Relaxed structures: Fddd Sc2S3(001) on Fd-3m Bi2Sn2O7(110)

2 cells of Sc2S3(001) on 1 of Bi2Sn2O7(110), with [100] along [1-10]; the film is strained by +2.2% and +1.6% in the plane and −0.7% along its normal. The learned potential PET-MAD placed the film on the substrate, for up to three pairs of terminations. DFT then relaxed up to 6 Å on each side of the interface, with the rest of the substrate held and the rest of the film rigid, and the same atoms of each slab alone.

The interface (20 Bi, 70 O, 48 S, 32 Sc and 20 Sn atoms), relaxed in r2SCAN+rVV10:
190
Lattice="7.5026 0 0 0 10.6103 0 0 0 56" pbc="T T F"
O 1.162 7.92 7.261
O 5.667 8.4 7.331
Bi 3.982 9.717 7.647
Sn 7.355 9.354 7.814
O 1.327 0.117 8.011
O 5.915 0.245 8.075
Bi 1.624 6.994 9.085
O 3.705 0.93 9.206
O 3.426 8.52 9.32
O 4.085 4.672 9.537
Sn 1.729 1.243 9.615
O 7.471 2.264 9.635
O 0.13 8.498 9.646
Sn 5.66 1.369 9.726
O 7.377 5.555 9.681
Bi 5.396 6.329 9.76
O 2.171 2.694 11.012
O 5.955 10.568 11.121
O 1.603 10.588 11.184
O 5.252 2.572 11.259
Sn 3.759 3.959 11.42
Bi 0.252 4.082 11.35
Sn 7.491 9.263 11.531
Bi 3.635 9.12 11.552
O 5.225 5.378 11.8
O 5.96 7.955 11.84
O 2.199 5.226 11.865
O 1.601 8.015 11.873
O 3.751 0 13.359
Bi 1.876 1.326 13.359
Bi 5.627 1.326 13.359
O 0 2.653 13.359
O 3.751 3.116 13.359
O 0 5.769 13.359
Sn 1.876 6.631 13.359
Sn 5.627 6.631 13.359
O 3.751 7.494 13.359
O 0 10.147 13.359
O 2.203 5.305 14.907
O 5.299 5.305 14.907
O 1.548 7.958 14.907
O 5.955 7.958 14.907
Bi 0 3.979 15.235
Sn 3.751 3.979 15.235
Sn 0 9.284 15.235
Bi 3.751 9.284 15.235
O 1.548 0 15.562
O 5.955 0 15.562
O 2.203 2.653 15.562
O 5.299 2.653 15.562
O 3.751 0.463 17.11
Sn 1.876 1.326 17.11
Sn 5.627 1.326 17.11
O 0 2.189 17.11
O 3.751 4.842 17.11
O 0 5.305 17.11
Bi 1.876 6.631 17.11
Bi 5.627 6.631 17.11
O 3.751 7.958 17.11
O 0 8.421 17.11
O 1.548 0 18.658
O 5.955 0 18.658
O 2.203 2.653 18.658
O 5.299 2.653 18.658
Bi 0 3.979 18.986
Sn 3.751 3.979 18.986
Sn 0 9.284 18.986
Bi 3.751 9.284 18.986
O 2.203 5.305 19.314
O 5.299 5.305 19.314
O 1.548 7.958 19.314
O 5.955 7.958 19.314
Bi 2.043 1.546 20.832
Sn 1.863 6.604 20.832
O 7.386 10.155 20.848
O 3.681 3.142 20.873
O 0 5.753 20.858
Sn 5.644 6.61 20.89
O 3.762 7.476 20.939
Bi 5.739 1.19 20.971
O 0.128 2.725 20.956
O 3.85 10.45 21.001
O 1.55 8.087 22.198
O 2.18 5.226 22.273
O 5.3 5.299 22.405
O 6.084 7.87 22.491
Bi 3.491 8.966 22.688
Sn 0.005 9.32 22.694
Sn 3.77 4.044 22.803
Bi 0.173 4.197 22.783
O 6.027 0.096 23.01
O 2.168 2.667 22.974
O 5.261 2.674 23.09
O 1.649 10.523 23.081
Sn 1.817 1.364 24.458
Sn 5.682 1.362 24.535
O 0.032 2.252 24.633
O 0.437 5.793 24.564
O 7.401 8.695 24.636
O 3.511 4.569 24.731
Bi 6.161 6.944 24.782
O 3.301 7.713 24.858
O 3.715 1.024 24.991
Bi 2.313 5.975 25.689
O 1.545 0.106 26.035
O 5.911 0.199 26.121
Bi 3.292 9.428 26.414
Sn 7.421 9.591 26.488
O 6.372 7.877 26.963
O 1.523 8.301 27.166
Sc 0.112 7.584 28.582
S 3.846 4.848 28.686
S 0.095 5.09 28.731
S 0.014 10.331 28.913
S 3.742 10.522 28.885
Sc 3.818 2.416 29.009
Sc 1.953 5.089 30.45
Sc 5.728 5.053 30.474
S 5.768 7.635 30.495
S 1.988 2.371 30.594
S 5.631 2.388 30.597
S 1.884 7.709 30.551
Sc 5.644 10.214 30.563
Sc 1.9 10.285 30.644
S 3.763 4.962 32.303
S 0.124 5.095 32.282
S 7.482 10.232 32.336
Sc 3.81 2.416 32.435
Sc 0.053 7.636 32.359
S 3.836 10.419 32.368
S 5.61 2.303 34.247
S 1.994 2.444 34.248
Sc 1.928 5.025 34.186
S 1.859 7.608 34.247
S 5.745 7.749 34.248
Sc 5.679 10.33 34.186
Sc 0.051 2.373 35.949
Sc 3.802 7.678 35.949
S 0.132 5.023 36.014
S 3.725 5.026 36.014
S 3.883 10.329 36.014
S 7.476 10.331 36.014
Sc 3.801 2.372 36.078
Sc 0.05 7.677 36.078
S 5.748 2.303 37.782
S 1.853 2.446 37.78
Sc 1.928 5.028 37.841
S 1.996 7.609 37.782
S 5.604 7.751 37.78
Sc 5.679 10.333 37.841
Sc 0.052 2.373 39.663
S 0.123 4.954 39.725
S 3.728 5.099 39.724
Sc 3.803 7.678 39.663
S 3.875 10.259 39.725
S 7.479 10.405 39.724
Sc 5.677 5.024 41.424
Sc 1.926 10.329 41.424
S 1.851 2.373 41.489
S 5.758 2.371 41.492
S 2.006 7.676 41.492
S 5.602 7.678 41.489
Sc 1.926 5.025 41.557
Sc 5.677 10.331 41.557
Sc 0.054 2.372 43.317
S 7.483 4.955 43.257
S 3.869 5.096 43.259
Sc 3.805 7.677 43.317
S 3.732 10.26 43.257
S 0.118 10.401 43.259
Sc 5.677 5.024 45.071
Sc 1.926 10.329 45.071
S 1.867 2.286 45.193
S 5.736 2.461 45.193
S 5.618 7.591 45.193
S 1.985 7.767 45.193
S 0.028 5.042 46.908
S 3.821 5.006 46.91
S 0.07 10.311 46.91
S 3.78 10.347 46.908
Sc 0.047 2.373 47.045
Sc 3.801 2.373 47.001
Sc 0.05 7.678 47.001
Sc 3.798 7.678 47.045
Sc 5.676 5.026 48.489
Sc 1.925 10.331 48.489
S 1.943 2.162 48.751
S 5.655 2.582 48.753
S 5.694 7.467 48.751
S 1.904 7.888 48.753

The strained slab of Fddd Sc2S3(001) alone (48 S and 32 Sc atoms), relaxed in r2SCAN+rVV10:
80
Lattice="7.5026 0 0 0 10.6103 0 0 0 33.6" pbc="T T F"
S 3.804 4.815 6.801
S 0.016 5.236 6.799
S 0.054 10.12 6.801
S 3.768 10.541 6.8
Sc 3.787 2.374 7.065
Sc 0.036 7.679 7.064
Sc 1.911 5.026 8.508
Sc 5.666 5.026 8.549
Sc 1.914 10.331 8.549
Sc 5.662 10.331 8.508
S 1.931 2.354 8.643
S 5.642 2.389 8.645
S 1.89 7.696 8.644
S 5.684 7.658 8.644
S 3.728 4.939 10.36
S 0.093 5.114 10.359
S 7.48 10.244 10.36
S 3.846 10.419 10.359
Sc 3.787 2.373 10.482
Sc 0.036 7.678 10.483
Sc 1.913 5.024 12.234
Sc 5.664 10.33 12.234
S 5.595 2.303 12.295
S 1.979 2.444 12.296
S 1.843 7.608 12.295
S 5.73 7.749 12.296
Sc 0.035 2.373 13.997
Sc 3.787 7.678 13.997
Sc 3.786 2.372 14.126
S 0.117 5.023 14.062
S 3.71 5.026 14.062
Sc 0.035 7.677 14.126
S 3.868 10.328 14.062
S 7.462 10.331 14.062
S 5.732 2.303 15.83
S 1.838 2.446 15.828
S 1.981 7.608 15.83
S 5.589 7.751 15.828
Sc 1.913 5.028 15.889
Sc 5.664 10.333 15.889
Sc 0.037 2.373 17.711
Sc 3.788 7.678 17.711
S 0.108 4.954 17.773
S 3.713 5.099 17.773
S 3.86 10.259 17.773
S 7.464 10.404 17.773
S 1.836 2.372 19.538
S 5.743 2.371 19.54
Sc 5.662 5.023 19.472
S 1.991 7.676 19.54
S 5.587 7.677 19.538
Sc 1.911 10.328 19.472
Sc 1.911 5.025 19.605
Sc 5.662 10.33 19.605
S 7.468 4.955 21.305
S 3.854 5.095 21.307
S 3.717 10.26 21.305
S 0.103 10.4 21.307
Sc 0.039 2.372 21.365
Sc 3.79 7.677 21.365
Sc 5.662 5.024 23.119
Sc 1.911 10.329 23.119
S 1.852 2.286 23.241
S 5.721 2.461 23.241
S 5.603 7.591 23.241
S 1.97 7.766 23.241
Sc 3.786 2.373 25.049
S 0.013 5.042 24.957
S 3.807 5.005 24.957
Sc 0.035 7.678 25.049
S 0.055 10.31 24.957
S 3.764 10.347 24.957
Sc 0.032 2.373 25.093
Sc 3.783 7.678 25.093
Sc 5.661 5.026 26.537
Sc 1.91 10.331 26.537
S 1.928 2.162 26.799
S 5.641 2.582 26.801
S 5.679 7.467 26.799
S 1.889 7.887 26.801
